Relaxed surfaces of BaLaGaO4 (P212121)

Miller indices refer to the conventional cell with roughly a = 7.3 Å, b = 5.9 Å, c = 10.0 Å. A slab's termination, or an adsorbate's site, needn't be the most stable one. Unless it was free, the lattice is the bulk crystal's, which may come from another functional.

A (101) slab (8 Ba, 8 Ga, 8 La and 32 O atoms), relaxed in r2SCAN with the first 20 atoms held:
56
Lattice="5.9129 0 0 0 12.3684 0 0 0 27.5173" pbc="T T F"
Ga 1.563 3.639 11.608
La 1.392 0.416 12.015
La 4.521 6.574 11.979
Ba 4.378 10.265 12.299
O 1.469 10.304 12.434
Ga 1.394 8.459 12.598
Ba 4.491 2.795 13.232
O 1.488 2.911 13.311
O 2.931 7.863 13.423
O 3.006 0.379 13.738
O 0.05 7.938 13.779
O 5.887 0.454 14.094
O 4.444 5.406 14.206
Ba 1.535 5.522 14.285
Ga 4.35 12.227 14.92
O 4.425 10.381 15.083
Ba 1.422 10.42 15.218
La 1.564 1.743 15.539
La 4.349 7.902 15.502
Ga 4.519 4.678 15.91
O 0.371 8.645 8.291
Ba 1.581 1.529 8.483
O 4.306 1.551 8.475
O 0.809 3.821 8.718
Ba 1.642 6.095 9.263
O 4.606 6.206 9.312
Ga 4.964 7.987 9.278
La 4.661 3.67 9.64
La 1.611 9.964 9.749
Ga 4.55 0.483 9.947
O 0.089 11.642 10.051
O 3.601 8.646 10.299
O 3.086 11.813 10.407
O 2.461 2.274 10.759
O 0.547 8.002 10.983
O 5.414 1.738 11.067
O 5.909 4.64 11.505
O 2.845 5.021 11.452
O 2.952 3.677 16.013
O 5.802 3.296 16.065
O 3.503 0.315 16.535
O 2.458 6.579 16.45
O 5.417 6.043 16.758
O 0.13 8.873 17.111
O 0.645 12.04 17.218
O 3.045 9.043 17.467
Ga 1.594 7.834 17.57
La 4.568 10.722 17.768
La 1.705 4.647 17.878
Ga 2.007 0.331 18.239
O 1.65 2.111 18.206
Ba 4.598 2.222 18.254
O 3.765 4.496 18.8
O 1.35 6.766 19.043
Ba 4.538 6.788 19.035
O 3.327 12.04 19.226

A (101) slab (8 Ba, 8 Ga, 8 La and 32 O atoms), relaxed in r2SCAN with the first 20 atoms held:
56
Lattice="5.9129 0 0 0 12.3684 0 0 0 27.1453" pbc="T T F"
Ga 4.35 7.961 11.794
O 4.425 6.115 11.957
Ba 1.422 6.154 12.092
La 4.349 3.636 12.377
La 1.564 9.846 12.413
Ga 4.519 0.412 12.784
O 5.863 11.496 12.913
O 2.982 11.811 13.094
O 2.35 2.316 13.348
O 3.563 8.514 13.366
O 5.306 1.735 13.798
O 0.607 7.906 13.779
O 0.026 4.609 14.051
O 2.907 4.924 14.233
Ga 1.563 3.639 14.361
La 4.521 6.574 14.732
La 1.392 0.416 14.768
Ba 4.378 10.265 15.053
O 1.469 10.304 15.188
Ga 1.394 8.459 15.351
O 0.657 10.185 7.807
O 5.709 3.861 8.121
O 3.072 0.128 8.32
Ga 1.469 11.672 8.507
La 4.419 1.999 8.719
O 0.195 0.55 8.916
La 1.352 8.512 9.084
Ba 4.265 5.755 9.243
O 1.326 6.13 9.24
Ga 1.128 4.261 9.312
O 2.842 3.634 9.714
Ba 4.511 10.99 9.923
O 1.741 10.834 10.256
O 3.153 8.349 10.451
O 0.179 3.859 10.886
O 0.002 8.545 10.997
O 4.312 1.243 11.122
Ba 1.506 1.253 11.132
O 1.356 2.808 16.023
Ba 4.463 2.798 16.013
O 2.958 7.875 16.148
O 3.135 0.192 16.259
O 0.197 8.071 16.695
O 4.698 5.586 16.889
Ba 1.555 5.43 17.222
O 5.798 0.417 17.431
Ga 4.084 12.159 17.833
O 4.282 10.29 17.905
Ba 1.308 10.665 17.903
La 4.308 7.908 18.061
O 3.152 3.501 18.23
La 1.462 2.053 18.426
Ga 4.426 4.748 18.638
O 0.116 3.924 18.825
O 2.753 0.19 19.024
O 3.614 6.235 19.339

A (111) slab (12 Ba, 12 Ga, 12 La and 48 O atoms), relaxed in r2SCAN with the first 34 atoms held:
84
Lattice="9.3661 0 0 3.7328 11.0111 0 0 0 28.3221" pbc="T T F"
O 4.125 0.161 11.848
O 4.276 7.248 11.86
La 11.144 7.419 11.957
O 6.65 2.976 12.137
Ba 3.751 4.281 12.084
Ba 7.519 6.035 12.069
La 9.312 2.806 12.397
O 8.926 8.491 12.474
O 9.89 5.281 12.691
Ba 6.496 0.183 12.825
O 12.058 9.198 13.482
O 5.973 9.556 13.614
Ga 7.709 8.957 13.778
O 0.373 0.817 13.88
La 2.871 1.002 13.946
Ga 6.306 3.386 13.922
O 5.521 5.057 14.091
O 1.957 3.319 14.297
O 2.619 6.316 14.251
La 4.703 7.424 14.335
O 5.089 2.094 14.421
Ga 10.632 5.039 14.36
O 8.042 3.652 14.482
O 7.365 7.338 14.634
Ga 12.749 10.369 14.744
O 8.494 10.177 14.933
Ba 10.265 8.15 15.656
O 7.663 0.109 15.782
O 9.909 5.338 16.029
O 4.125 9.263 16.017
La 7.411 5.509 16.126
Ba 3.787 4.126 16.238
O 2.917 1.067 16.306
Ba 9.384 2.371 16.253
O 10.704 4.544 7.984
Ba 11.493 8.318 8.092
O 12.285 10.779 8.128
La 3.509 4.776 8.554
O 4.117 7.05 8.62
Ba 0.856 1.704 8.678
O 2.663 0.044 9.438
Ga 9.938 5.314 9.524
O 5.901 0.626 9.646
O 4.083 2.822 9.734
O 9.499 7.114 9.678
Ga 11.337 10.989 9.658
La 6.566 2.95 9.919
O 5.55 5.135 10.139
O 8.746 4.052 10.173
Ga 5.094 6.95 10.181
La 8.307 9.362 10.216
O 2.298 5.475 10.365
O 6.512 8.066 10.44
Ga 3.429 1.28 10.541
O 11.196 9.332 10.484
O 8.528 1.181 10.739
Ba 4.686 10.007 11.428
O 2.058 2.036 11.615
La 5.603 0.849 16.602
O 5.166 6.467 16.676
O 6 3.204 17.043
Ba 6.49 9.326 17.163
O 8.278 7.249 17.573
O 11.601 7.447 17.651
Ga 3.979 7.009 17.998
Ga 2.434 1.464 18.057
O 9.888 9.741 18.125
La 12.373 10.024 18.067
O 0.986 0.435 18.251
O 2.093 3.283 18.283
O 8.233 4.334 18.295
La 10.326 5.496 18.412
O 7.256 1.218 18.644
Ga 6.967 3.045 18.664
Ga 9.087 8.272 18.928
O 4.729 8.386 18.905
O 4.012 1.41 19.016
O 3.744 5.487 19.068
Ba 6.726 6.617 19.825
O 7.725 9.1 19.835
La 3.824 3.556 20.003
O 9.55 6.866 20.029
O 5.99 3.574 20.167
Ba 5.539 0.042 20.298
